Relaxed structures from a DFT study of an adlayer of MeCp on Ru(0001)

They can include metastable forms and reference structures, such as a clean host or a free molecule. Learned potentials proposed many of the starting structures, and made any amorphous part.

A slab (C6H7Ru64), relaxed in rev-vdW-DF2 with the first 32 atoms held:
77
Lattice="10.8425 0 0 -5.4212 9.3898 0 0 0 25" pbc="T T F"
Ru 0 1.565 6
Ru 2.711 1.565 6
Ru 5.421 1.565 6
Ru 8.132 1.565 6
Ru -1.355 3.912 6
Ru 1.355 3.912 6
Ru 4.066 3.912 6
Ru 6.777 3.912 6
Ru -2.711 6.26 6
Ru 0 6.26 6
Ru 2.711 6.26 6
Ru 5.421 6.26 6
Ru -4.066 8.607 6
Ru -1.355 8.607 6
Ru 1.355 8.607 6
Ru 4.066 8.607 6
Ru 1.355 0.783 8.138
Ru 4.066 0.783 8.138
Ru 6.777 0.783 8.138
Ru 9.487 0.783 8.138
Ru 0 3.13 8.138
Ru 2.711 3.13 8.138
Ru 5.421 3.13 8.138
Ru 8.132 3.13 8.138
Ru -1.355 5.477 8.138
Ru 1.355 5.477 8.138
Ru 4.066 5.477 8.138
Ru 6.777 5.477 8.138
Ru -2.711 7.825 8.138
Ru 0 7.825 8.138
Ru 2.711 7.825 8.138
Ru 5.421 7.825 8.138
Ru 4.07 8.601 10.25
Ru 0.011 1.563 10.265
Ru 2.721 1.562 10.28
Ru 5.426 1.561 10.28
Ru 8.142 1.558 10.267
Ru -1.348 3.908 10.262
Ru 1.36 3.912 10.278
Ru 4.072 3.907 10.279
Ru 6.786 3.91 10.28
Ru -2.706 6.257 10.264
Ru 0.011 6.258 10.263
Ru 2.713 6.259 10.265
Ru 5.428 6.261 10.269
Ru -4.053 8.608 10.258
Ru -1.348 8.6 10.278
Ru 1.358 8.602 10.257
Ru 1.399 0.798 12.337
Ru 4.067 0.773 12.336
Ru 6.744 0.781 12.323
Ru 2.709 3.126 12.335
Ru 5.431 3.127 12.332
Ru 8.125 3.149 12.326
Ru 0.014 3.161 12.325
Ru 4.062 5.442 12.318
Ru -1.355 5.476 12.334
Ru 1.345 5.465 12.33
Ru 6.793 5.464 12.327
Ru -2.679 7.81 12.326
Ru -0.019 7.811 12.327
Ru 9.49 0.802 12.351
Ru 2.712 7.822 12.418
Ru 5.429 7.805 12.367
C 5.191 9.194 14.42
C 9.358 0.552 14.486
C 3.463 7.609 14.534
C 4.932 7.771 14.489
C 2.872 8.918 14.5
H 0.724 0.251 14.728
H 1.871 9.136 14.879
H 2.979 6.739 14.978
H 5.612 7.074 14.98
H 8.313 2.365 15.059
H -0.755 2.487 15.128
C 9.236 1.812 15.306
H 9.208 1.569 16.384

A slab (C6H7Ru64), relaxed in rev-vdW-DF2 with the first 32 atoms held:
77
Lattice="10.8425 0 0 -5.4212 9.3898 0 0 0 25" pbc="T T F"
Ru 0 1.565 6
Ru 2.711 1.565 6
Ru 5.421 1.565 6
Ru 8.132 1.565 6
Ru -1.355 3.912 6
Ru 1.355 3.912 6
Ru 4.066 3.912 6
Ru 6.777 3.912 6
Ru -2.711 6.26 6
Ru 0 6.26 6
Ru 2.711 6.26 6
Ru 5.421 6.26 6
Ru -4.066 8.607 6
Ru -1.355 8.607 6
Ru 1.355 8.607 6
Ru 4.066 8.607 6
Ru 1.355 0.783 8.138
Ru 4.066 0.783 8.138
Ru 6.777 0.783 8.138
Ru 9.487 0.783 8.138
Ru 0 3.13 8.138
Ru 2.711 3.13 8.138
Ru 5.421 3.13 8.138
Ru 8.132 3.13 8.138
Ru -1.355 5.477 8.138
Ru 1.355 5.477 8.138
Ru 4.066 5.477 8.138
Ru 6.777 5.477 8.138
Ru -2.711 7.825 8.138
Ru 0 7.825 8.138
Ru 2.711 7.825 8.138
Ru 5.421 7.825 8.138
Ru 2.724 6.254 10.239
Ru 0 1.564 10.275
Ru 2.72 1.563 10.275
Ru 5.426 1.56 10.269
Ru 8.135 1.561 10.273
Ru -1.351 3.911 10.272
Ru 1.361 3.905 10.265
Ru 4.072 3.911 10.266
Ru 6.783 3.908 10.265
Ru -2.702 6.257 10.273
Ru 0.005 6.257 10.259
Ru 5.424 6.256 10.268
Ru -4.06 8.598 10.276
Ru -1.349 8.602 10.273
Ru 1.359 8.606 10.262
Ru 4.074 8.607 10.266
Ru 1.354 0.783 12.329
Ru 4.045 0.799 12.322
Ru 6.782 0.818 12.324
Ru 9.501 0.798 12.326
Ru -0.008 3.104 12.325
Ru 2.723 3.1 12.324
Ru 5.416 3.141 12.329
Ru 8.131 3.132 12.332
Ru -1.379 5.465 12.326
Ru 4.099 5.459 12.33
Ru 6.769 5.475 12.331
Ru -2.737 7.828 12.326
Ru 5.446 7.824 12.328
Ru 1.35 5.463 12.359
Ru -0.014 7.833 12.435
Ru 2.709 7.832 12.36
C 2.317 6.352 14.434
C 0.987 5.783 14.476
C 0.044 6.917 14.536
C 2.225 7.804 14.477
C 0.786 8.144 14.57
H 3.215 5.803 14.737
H 6.267 0.906 14.905
H 0.775 4.822 14.947
H -0.962 6.822 14.949
H 2.978 8.405 14.994
H 4.671 0.162 15.177
C 5.754 0.001 15.281
H 0.574 9.306 16.357

A slab (C6H7Ru64), relaxed in rev-vdW-DF2 with the first 32 atoms held:
77
Lattice="10.8425 0 0 -5.4212 9.3898 0 0 0 25" pbc="T T F"
Ru 0 1.565 6
Ru 2.711 1.565 6
Ru 5.421 1.565 6
Ru 8.132 1.565 6
Ru -1.355 3.912 6
Ru 1.355 3.912 6
Ru 4.066 3.912 6
Ru 6.777 3.912 6
Ru -2.711 6.26 6
Ru 0 6.26 6
Ru 2.711 6.26 6
Ru 5.421 6.26 6
Ru -4.066 8.607 6
Ru -1.355 8.607 6
Ru 1.355 8.607 6
Ru 4.066 8.607 6
Ru 1.355 0.783 8.138
Ru 4.066 0.783 8.138
Ru 6.777 0.783 8.138
Ru 9.487 0.783 8.138
Ru 0 3.13 8.138
Ru 2.711 3.13 8.138
Ru 5.421 3.13 8.138
Ru 8.132 3.13 8.138
Ru -1.355 5.477 8.138
Ru 1.355 5.477 8.138
Ru 4.066 5.477 8.138
Ru 6.777 5.477 8.138
Ru -2.711 7.825 8.138
Ru 0 7.825 8.138
Ru 2.711 7.825 8.138
Ru 5.421 7.825 8.138
Ru 2.718 6.26 10.25
Ru 0.003 1.561 10.278
Ru 2.718 1.557 10.28
Ru 5.432 1.562 10.278
Ru 8.139 1.557 10.263
Ru -1.347 3.908 10.262
Ru 1.363 3.903 10.265
Ru 4.072 3.901 10.258
Ru 6.781 3.91 10.264
Ru -2.703 6.253 10.28
Ru 0.011 6.255 10.266
Ru 5.424 6.254 10.268
Ru -4.058 8.604 10.279
Ru -1.35 8.605 10.28
Ru 1.362 8.608 10.257
Ru 4.068 8.605 10.265
Ru 1.358 0.786 12.335
Ru 4.075 0.786 12.336
Ru 6.779 0.806 12.327
Ru 9.493 0.798 12.33
Ru -0.021 3.103 12.326
Ru 2.718 3.084 12.337
Ru 5.45 3.11 12.326
Ru 8.133 3.13 12.334
Ru -1.375 5.474 12.326
Ru 6.797 5.471 12.326
Ru -2.704 7.818 12.332
Ru 5.45 7.846 12.318
Ru -0.015 7.854 12.323
Ru 1.34 5.465 12.352
Ru 4.088 5.481 12.364
Ru 2.713 7.825 12.419
C 2.753 4.99 14.419
C 1.487 5.717 14.487
C 3.867 5.914 14.486
C 1.858 7.147 14.504
C 3.287 7.274 14.534
H 2.833 3.94 14.726
H 1.177 7.912 14.886
H 4.807 5.662 14.979
H 3.811 8.122 14.975
H 0.165 4.128 15.13
H -0.607 5.729 15.051
C 0.329 5.203 15.305
H 0.52 5.351 16.384

A slab (C6H7Ru64), relaxed in rev-vdW-DF2 with the first 32 atoms held:
77
Lattice="10.8425 0 0 -5.4212 9.3898 0 0 0 25" pbc="T T F"
Ru 0 1.565 6
Ru 2.711 1.565 6
Ru 5.421 1.565 6
Ru 8.132 1.565 6
Ru -1.355 3.912 6
Ru 1.355 3.912 6
Ru 4.066 3.912 6
Ru 6.777 3.912 6
Ru -2.711 6.26 6
Ru 0 6.26 6
Ru 2.711 6.26 6
Ru 5.421 6.26 6
Ru -4.066 8.607 6
Ru -1.355 8.607 6
Ru 1.355 8.607 6
Ru 4.066 8.607 6
Ru 1.355 0.783 8.138
Ru 4.066 0.783 8.138
Ru 6.777 0.783 8.138
Ru 9.487 0.783 8.138
Ru 0 3.13 8.138
Ru 2.711 3.13 8.138
Ru 5.421 3.13 8.138
Ru 8.132 3.13 8.138
Ru -1.355 5.477 8.138
Ru 1.355 5.477 8.138
Ru 4.066 5.477 8.138
Ru 6.777 5.477 8.138
Ru -2.711 7.825 8.138
Ru 0 7.825 8.138
Ru 2.711 7.825 8.138
Ru 5.421 7.825 8.138
Ru 0.009 1.557 10.261
Ru 2.713 1.563 10.254
Ru 5.432 1.563 10.269
Ru 8.14 1.558 10.277
Ru -1.35 3.909 10.28
Ru 1.372 3.907 10.27
Ru 4.072 3.915 10.266
Ru 6.79 3.913 10.279
Ru -2.705 6.254 10.281
Ru 0.012 6.257 10.277
Ru 2.721 6.252 10.266
Ru 5.426 6.256 10.272
Ru -4.062 8.6 10.257
Ru -1.349 8.603 10.265
Ru 1.36 8.608 10.264
Ru 4.078 8.605 10.261
Ru 4.083 0.767 12.336
Ru 6.815 0.763 12.325
Ru 9.473 0.776 12.326
Ru -0.025 3.139 12.314
Ru 8.15 3.121 12.33
Ru 5.459 3.153 12.343
Ru -1.347 5.479 12.332
Ru 1.358 5.495 12.327
Ru 4.066 5.518 12.324
Ru 6.789 5.493 12.331
Ru -2.723 7.788 12.322
Ru 0.02 7.805 12.325
Ru 2.712 7.827 12.333
Ru 5.401 7.801 12.327
Ru 1.355 0.78 12.404
Ru 2.7 3.134 12.393
H 5.729 3.138 14.389
C 2.363 0.36 14.482
C 3.744 0.864 14.47
C 1.462 1.477 14.531
C 3.661 2.321 14.545
C 2.28 2.709 14.55
H -3.314 8.746 14.827
H 4.552 0.321 14.967
H 0.461 1.432 14.962
C 4.793 3.168 15.029
H 1.932 3.641 14.998
H 4.507 4.22 15.152
H 5.173 2.773 15.989

A slab (C6H7Ru64), relaxed in rev-vdW-DF2 with the first 32 atoms held:
77
Lattice="10.8425 0 0 -5.4212 9.3898 0 0 0 25" pbc="T T F"
Ru 0 1.565 6
Ru 2.711 1.565 6
Ru 5.421 1.565 6
Ru 8.132 1.565 6
Ru -1.355 3.912 6
Ru 1.355 3.912 6
Ru 4.066 3.912 6
Ru 6.777 3.912 6
Ru -2.711 6.26 6
Ru 0 6.26 6
Ru 2.711 6.26 6
Ru 5.421 6.26 6
Ru -4.066 8.607 6
Ru -1.355 8.607 6
Ru 1.355 8.607 6
Ru 4.066 8.607 6
Ru 1.355 0.783 8.138
Ru 4.066 0.783 8.138
Ru 6.777 0.783 8.138
Ru 9.487 0.783 8.138
Ru 0 3.13 8.138
Ru 2.711 3.13 8.138
Ru 5.421 3.13 8.138
Ru 8.132 3.13 8.138
Ru -1.355 5.477 8.138
Ru 1.355 5.477 8.138
Ru 4.066 5.477 8.138
Ru 6.777 5.477 8.138
Ru -2.711 7.825 8.138
Ru 0 7.825 8.138
Ru 2.711 7.825 8.138
Ru 5.421 7.825 8.138
Ru -1.352 8.601 10.245
Ru 0.007 1.553 10.277
Ru 2.713 1.564 10.262
Ru 5.431 1.563 10.256
Ru 8.138 1.561 10.273
Ru -1.351 3.908 10.273
Ru 1.369 3.912 10.276
Ru 4.076 3.908 10.274
Ru 6.788 3.907 10.266
Ru -2.702 6.256 10.267
Ru 0.006 6.253 10.268
Ru 2.719 6.257 10.272
Ru 5.429 6.254 10.264
Ru -4.055 8.601 10.271
Ru 1.36 8.607 10.264
Ru 4.071 8.603 10.273
Ru 1.343 0.776 12.326
Ru 4.07 0.778 12.346
Ru 9.517 0.784 12.328
Ru 0.008 3.127 12.329
Ru 2.704 3.143 12.325
Ru 8.165 3.147 12.322
Ru 5.425 3.166 12.331
Ru -1.36 5.44 12.323
Ru 1.37 5.447 12.324
Ru 4.071 5.478 12.33
Ru 6.785 5.487 12.328
Ru -2.733 7.806 12.328
Ru 2.739 7.812 12.322
Ru 5.431 7.818 12.332
Ru 6.8 0.78 12.419
Ru 0.014 7.798 12.392
C 6.786 0.002 14.543
C 4.49 0.544 14.46
C 5.857 1.093 14.547
C 0.6 8.126 14.508
C -0.795 8.471 14.465
H 5.543 3.258 14.66
H -1.593 7.807 14.806
H 0.98 7.2 14.94
H 7.787 0.073 14.974
H 3.67 1.027 15.001
H 7.177 2.711 15.137
C 6.113 2.439 15.159
H 5.763 2.44 16.209

A slab (C12H14Ru64), relaxed in rev-vdW-DF2 with the first 32 atoms held:
90
Lattice="10.8425 0 0 -5.4212 9.3898 0 0 0 25" pbc="T T F"
Ru 0 1.565 6
Ru 2.711 1.565 6
Ru 5.421 1.565 6
Ru 8.132 1.565 6
Ru -1.355 3.912 6
Ru 1.355 3.912 6
Ru 4.066 3.912 6
Ru 6.777 3.912 6
Ru -2.711 6.26 6
Ru 0 6.26 6
Ru 2.711 6.26 6
Ru 5.421 6.26 6
Ru -4.066 8.607 6
Ru -1.355 8.607 6
Ru 1.355 8.607 6
Ru 4.066 8.607 6
Ru 1.355 0.783 8.138
Ru 4.066 0.783 8.138
Ru 6.777 0.783 8.138
Ru 9.487 0.783 8.138
Ru 0 3.13 8.138
Ru 2.711 3.13 8.138
Ru 5.421 3.13 8.138
Ru 8.132 3.13 8.138
Ru -1.355 5.477 8.138
Ru 1.355 5.477 8.138
Ru 4.066 5.477 8.138
Ru 6.777 5.477 8.138
Ru -2.711 7.825 8.138
Ru 0 7.825 8.138
Ru 2.711 7.825 8.138
Ru 5.421 7.825 8.138
Ru 6.782 3.91 10.238
Ru 0.007 1.561 10.273
Ru 2.718 1.565 10.278
Ru 5.427 1.561 10.259
Ru 8.134 1.561 10.274
Ru -1.354 3.908 10.27
Ru 1.367 3.913 10.273
Ru 4.071 3.915 10.266
Ru -2.71 6.261 10.257
Ru 0.011 6.251 10.252
Ru 2.722 6.252 10.276
Ru 5.42 6.26 10.257
Ru -4.066 8.607 10.281
Ru -1.358 8.608 10.271
Ru 1.362 8.602 10.271
Ru 4.073 8.604 10.278
Ru 1.365 0.783 12.332
Ru 4.046 0.787 12.313
Ru 6.803 0.767 12.312
Ru 9.481 0.787 12.327
Ru 0 3.091 12.315
Ru 2.699 3.11 12.322
Ru 8.143 3.098 12.318
Ru -1.355 5.459 12.343
Ru 6.765 5.471 12.332
Ru 0.001 7.844 12.341
Ru -2.732 7.854 12.328
Ru 2.73 7.852 12.312
Ru 5.429 7.859 12.329
Ru 5.42 3.098 12.403
Ru 1.334 5.486 12.416
Ru 4.069 5.471 12.431
C 6.438 5.184 14.444
C -1.197 6.834 14.393
C 4.85 3.428 14.513
C 6.256 3.723 14.454
C 4.127 4.718 14.549
C 0.508 5.227 14.522
C -0.955 5.406 14.47
C 1.115 6.528 14.496
C 0.065 7.566 14.475
C 5.095 5.778 14.553
H -2.146 7.303 14.686
H 7.031 3.035 14.805
H 5.583 7.893 14.769
H 2.105 6.739 14.9
H 4.438 2.52 14.955
H 0.967 4.339 14.959
H -1.635 4.706 14.957
H 3.151 4.812 15.025
H 7.256 5.639 15.011
H 4.754 0.097 15.132
H 1.11 9.368 15.079
C 4.933 7.115 15.222
H 3.906 7.498 15.196
C 0.185 8.812 15.315
H 5.248 7.028 16.28
H 0.199 8.559 16.393

A slab (C12H14Ru64), relaxed in rev-vdW-DF2 with the first 32 atoms held:
90
Lattice="10.8425 0 0 -5.4212 9.3898 0 0 0 25" pbc="T T F"
Ru 0 1.565 6
Ru 2.711 1.565 6
Ru 5.421 1.565 6
Ru 8.132 1.565 6
Ru -1.355 3.912 6
Ru 1.355 3.912 6
Ru 4.066 3.912 6
Ru 6.777 3.912 6
Ru -2.711 6.26 6
Ru 0 6.26 6
Ru 2.711 6.26 6
Ru 5.421 6.26 6
Ru -4.066 8.607 6
Ru -1.355 8.607 6
Ru 1.355 8.607 6
Ru 4.066 8.607 6
Ru 1.355 0.783 8.138
Ru 4.066 0.783 8.138
Ru 6.777 0.783 8.138
Ru 9.487 0.783 8.138
Ru 0 3.13 8.138
Ru 2.711 3.13 8.138
Ru 5.421 3.13 8.138
Ru 8.132 3.13 8.138
Ru -1.355 5.477 8.138
Ru 1.355 5.477 8.138
Ru 4.066 5.477 8.138
Ru 6.777 5.477 8.138
Ru -2.711 7.825 8.138
Ru 0 7.825 8.138
Ru 2.711 7.825 8.138
Ru 5.421 7.825 8.138
Ru 0.008 1.566 10.26
Ru 2.72 1.563 10.266
Ru 5.426 1.561 10.262
Ru 8.139 1.564 10.261
Ru -1.348 3.904 10.264
Ru 1.355 3.915 10.283
Ru 4.072 3.912 10.28
Ru 6.788 3.915 10.281
Ru -2.715 6.263 10.268
Ru 0.019 6.264 10.267
Ru 2.716 6.258 10.267
Ru 5.427 6.262 10.268
Ru -4.054 8.61 10.259
Ru -1.349 8.597 10.268
Ru 1.356 8.608 10.258
Ru 4.07 8.603 10.256
Ru 1.368 0.773 12.313
Ru 6.771 0.767 12.311
Ru 9.487 0.8 12.348
Ru -0.02 3.16 12.318
Ru 8.156 3.16 12.317
Ru -1.354 5.477 12.328
Ru 1.32 5.488 12.321
Ru 4.069 5.476 12.309
Ru 6.817 5.491 12.319
Ru -2.691 7.796 12.318
Ru -0.013 7.801 12.319
Ru 4.069 0.777 12.355
Ru 2.687 3.146 12.414
Ru 5.453 3.146 12.408
Ru 2.698 7.829 12.424
Ru 5.436 7.829 12.412
C 9.453 0.414 14.469
C 4.043 1.26 14.474
C 5.232 2.142 14.457
C 2.887 2.187 14.465
C 4.828 3.526 14.494
C 3.347 3.554 14.495
C 3.348 7.511 14.529
C 4.827 7.545 14.52
C 2.88 8.871 14.475
C 5.224 8.93 14.456
H -4.656 9.279 14.84
H 6.193 1.803 14.852
H 1.919 1.89 14.875
H 1.909 9.17 14.878
H 5.433 4.307 14.959
H 2.773 4.359 14.956
H 2.78 6.705 14.995
H 5.437 6.775 14.994
H -0.531 2.27 15.198
H 8.546 2.256 15.18
H -2.287 8.828 15.234
H -0.521 8.806 15.239
C 4.025 0.064 15.402
C 9.432 1.628 15.37
H 9.424 1.327 16.435
H 4.026 0.392 16.46

A slab (C12H14Ru64), relaxed in rev-vdW-DF2 with the first 32 atoms held:
90
Lattice="10.8425 0 0 -5.4212 9.3898 0 0 0 25" pbc="T T F"
Ru 0 1.565 6
Ru 2.711 1.565 6
Ru 5.421 1.565 6
Ru 8.132 1.565 6
Ru -1.355 3.912 6
Ru 1.355 3.912 6
Ru 4.066 3.912 6
Ru 6.777 3.912 6
Ru -2.711 6.26 6
Ru 0 6.26 6
Ru 2.711 6.26 6
Ru 5.421 6.26 6
Ru -4.066 8.607 6
Ru -1.355 8.607 6
Ru 1.355 8.607 6
Ru 4.066 8.607 6
Ru 1.355 0.783 8.138
Ru 4.066 0.783 8.138
Ru 6.777 0.783 8.138
Ru 9.487 0.783 8.138
Ru 0 3.13 8.138
Ru 2.711 3.13 8.138
Ru 5.421 3.13 8.138
Ru 8.132 3.13 8.138
Ru -1.355 5.477 8.138
Ru 1.355 5.477 8.138
Ru 4.066 5.477 8.138
Ru 6.777 5.477 8.138
Ru -2.711 7.825 8.138
Ru 0 7.825 8.138
Ru 2.711 7.825 8.138
Ru 5.421 7.825 8.138
Ru -0.001 1.562 10.252
Ru 2.723 1.569 10.26
Ru 5.426 1.555 10.279
Ru 8.135 1.559 10.255
Ru -1.345 3.907 10.264
Ru 1.368 3.915 10.262
Ru 4.078 3.912 10.276
Ru 6.79 3.907 10.253
Ru 0.005 6.25 10.265
Ru -2.704 6.261 10.28
Ru 2.708 6.263 10.281
Ru 5.431 6.256 10.277
Ru -4.065 8.61 10.274
Ru -1.359 8.612 10.269
Ru 1.371 8.613 10.267
Ru 4.068 8.602 10.261
Ru 4.088 0.747 12.32
Ru 6.767 0.752 12.322
Ru 2.722 3.136 12.317
Ru 8.132 3.117 12.305
Ru -1.342 5.497 12.317
Ru 1.33 5.516 12.317
Ru -2.681 7.831 12.319
Ru -0.006 7.827 12.329
Ru 2.67 7.838 12.32
Ru 5.409 7.824 12.31
Ru 1.366 0.769 12.362
Ru 9.475 0.789 12.447
Ru -0.01 3.15 12.362
Ru 5.416 3.121 12.371
Ru 4.026 5.495 12.426
Ru 6.785 5.484 12.386
C 1.109 2.121 14.396
C 6.35 4.134 14.422
C 10.301 0.454 14.531
C 0.918 0.685 14.475
C 9.644 1.733 14.516
C -0.179 2.813 14.486
C 5.025 3.531 14.467
C 4.059 4.651 14.498
C 6.251 5.592 14.494
C 4.796 5.888 14.488
H 2.036 2.595 14.734
H 7.239 3.611 14.784
H 3.066 4.567 14.944
H 4.4 6.802 14.936
H 1.636 0.047 14.991
H 8.661 1.886 14.966
H 4.844 2.59 14.992
H 4.441 8.959 14.992
H -1.269 4.551 15.173
H 0.487 4.747 15.202
H -3.768 7.46 15.203
H -2.626 6.114 15.263
C -0.325 4.023 15.374
C -3.681 6.383 15.403
H -0.314 3.728 16.441
H 6.892 6.212 16.463

A slab (C18H21Ru64), relaxed in rev-vdW-DF2 with the first 32 atoms held:
103
Lattice="10.8425 0 0 -5.4212 9.3898 0 0 0 25" pbc="T T F"
Ru 0 1.565 6
Ru 2.711 1.565 6
Ru 5.421 1.565 6
Ru 8.132 1.565 6
Ru -1.355 3.912 6
Ru 1.355 3.912 6
Ru 4.066 3.912 6
Ru 6.777 3.912 6
Ru -2.711 6.26 6
Ru 0 6.26 6
Ru 2.711 6.26 6
Ru 5.421 6.26 6
Ru -4.066 8.607 6
Ru -1.355 8.607 6
Ru 1.355 8.607 6
Ru 4.066 8.607 6
Ru 1.355 0.783 8.138
Ru 4.066 0.783 8.138
Ru 6.777 0.783 8.138
Ru 9.487 0.783 8.138
Ru 0 3.13 8.138
Ru 2.711 3.13 8.138
Ru 5.421 3.13 8.138
Ru 8.132 3.13 8.138
Ru -1.355 5.477 8.138
Ru 1.355 5.477 8.138
Ru 4.066 5.477 8.138
Ru 6.777 5.477 8.138
Ru -2.711 7.825 8.138
Ru 0 7.825 8.138
Ru 2.711 7.825 8.138
Ru 5.421 7.825 8.138
Ru 5.429 6.263 10.241
Ru 1.358 8.613 10.245
Ru 0.004 1.567 10.263
Ru 2.73 1.564 10.264
Ru 5.432 1.561 10.294
Ru 8.121 1.557 10.283
Ru -1.361 3.904 10.269
Ru 1.353 3.893 10.284
Ru 4.077 3.903 10.271
Ru 6.777 3.909 10.284
Ru 0.001 6.238 10.268
Ru 2.71 6.247 10.257
Ru -2.706 6.262 10.261
Ru -4.055 8.604 10.263
Ru -1.356 8.613 10.26
Ru 4.075 8.622 10.269
Ru 4.047 0.761 12.311
Ru 2.723 3.115 12.308
Ru 8.127 3.132 12.322
Ru -1.379 5.462 12.301
Ru 1.347 5.458 12.32
Ru 4.064 5.473 12.309
Ru -2.704 7.827 12.298
Ru -0.041 7.782 12.338
Ru 2.72 7.842 12.301
Ru 5.444 7.826 12.306
Ru 6.787 0.735 12.409
Ru 1.392 0.771 12.427
Ru 9.527 0.767 12.381
Ru 0.011 3.163 12.398
Ru 6.804 5.49 12.386
Ru 5.439 3.123 12.45
C 1.288 7.03 14.248
C -0.947 2.144 14.402
C 4.266 5.189 14.414
C 5.504 5.963 14.364
C 2.336 8.035 14.391
C 0.735 0.493 14.514
C 10.117 0.704 14.467
C 1.367 1.783 14.476
C 0.337 2.847 14.506
C 6.11 3.701 14.518
C 4.672 3.775 14.483
C 6.656 5.083 14.506
H 1.469 5.963 14.467
C 0.005 7.647 14.512
H 3.87 0.857 14.576
C 1.631 9.327 14.601
H 5.545 7.008 14.698
C 0.241 9.043 14.741
H 8.978 2.602 14.785
H 2.339 1.971 14.93
H 4.02 3.03 14.932
H -0.867 7.12 14.896
H 3.253 7.787 14.932
H 6.651 2.887 15.006
H 3.407 5.553 14.982
H -4.233 9.011 14.991
H 9.462 0.072 15.06
H 7.505 0.79 15.11
H -2.117 4.95 15.132
C 4.624 0.539 15.333
H -2.857 6.555 15.337
H -0.138 4.786 15.399
C -3.046 5.472 15.408
C 0.52 3.921 15.55
H 1.562 4.277 15.562
H 5.061 1.438 15.783
H -1.365 9.377 16.102
H 7.564 5.23 16.463
H 0.31 3.505 16.555

A slab (C18H21Ru64), relaxed in rev-vdW-DF2 with the first 32 atoms held:
103
Lattice="10.8425 0 0 -5.4212 9.3898 0 0 0 25" pbc="T T F"
Ru 0 1.565 6
Ru 2.711 1.565 6
Ru 5.421 1.565 6
Ru 8.132 1.565 6
Ru -1.355 3.912 6
Ru 1.355 3.912 6
Ru 4.066 3.912 6
Ru 6.777 3.912 6
Ru -2.711 6.26 6
Ru 0 6.26 6
Ru 2.711 6.26 6
Ru 5.421 6.26 6
Ru -4.066 8.607 6
Ru -1.355 8.607 6
Ru 1.355 8.607 6
Ru 4.066 8.607 6
Ru 1.355 0.783 8.138
Ru 4.066 0.783 8.138
Ru 6.777 0.783 8.138
Ru 9.487 0.783 8.138
Ru 0 3.13 8.138
Ru 2.711 3.13 8.138
Ru 5.421 3.13 8.138
Ru 8.132 3.13 8.138
Ru -1.355 5.477 8.138
Ru 1.355 5.477 8.138
Ru 4.066 5.477 8.138
Ru 6.777 5.477 8.138
Ru -2.711 7.825 8.138
Ru 0 7.825 8.138
Ru 2.711 7.825 8.138
Ru 5.421 7.825 8.138
Ru -2.712 6.25 10.247
Ru 0.022 1.566 10.258
Ru 2.725 1.555 10.265
Ru 5.436 1.559 10.274
Ru 8.131 1.565 10.261
Ru -1.35 3.908 10.271
Ru 1.368 3.921 10.278
Ru 4.08 3.916 10.254
Ru 6.781 3.904 10.271
Ru 0 6.262 10.27
Ru 2.709 6.268 10.275
Ru 5.425 6.26 10.272
Ru -4.062 8.607 10.267
Ru -1.35 8.602 10.271
Ru 1.361 8.603 10.268
Ru 4.072 8.604 10.258
Ru 1.377 0.76 12.296
Ru 4.075 0.765 12.308
Ru 0.027 3.129 12.308
Ru 2.699 3.112 12.312
Ru -1.345 5.475 12.339
Ru 1.361 5.5 12.316
Ru 6.778 5.485 12.309
Ru 2.734 7.849 12.31
Ru 5.424 7.831 12.3
Ru 6.812 0.789 12.409
Ru 9.547 0.793 12.378
Ru 8.126 3.115 12.351
Ru 5.4 3.17 12.413
Ru 4.065 5.516 12.393
Ru -2.729 7.836 12.398
Ru 0.009 7.839 12.427
C 8.126 2.487 14.443
C 4.26 2.846 14.434
C 2.89 3.34 14.415
C 2.975 4.795 14.41
C -1.145 5.906 14.439
C -2.436 6.598 14.403
C 7.778 0.135 14.469
C 9.218 0.386 14.507
C 7.104 1.41 14.486
C 9.422 1.802 14.494
H 0.179 3.316 14.485
C 5.169 3.97 14.501
C 4.356 5.21 14.539
C -0.117 6.966 14.486
C -2.242 8.039 14.503
C -0.772 8.246 14.487
H 4.471 1.852 14.825
H 2.159 5.42 14.782
H -3.347 6.109 14.76
H 1.914 8.613 14.871
H 4.517 9.071 14.92
H 6.174 1.548 15.03
H 2.119 2.825 14.979
H 6.129 3.923 15.014
H -1.036 4.991 15.024
H 0.852 6.808 14.961
H -0.332 9.124 14.964
C -0.215 2.454 15.081
H 8.006 3.383 15.067
H 5.612 6.907 15.072
H 2.496 0.585 15.161
H 0.593 1.725 15.204
H -4.157 8.703 15.276
C 4.72 6.37 15.425
C -3.086 8.911 15.397
H 3.891 7.093 15.465
H -0.464 2.883 16.072
H 4.914 6.021 16.458
H -2.818 8.754 16.46
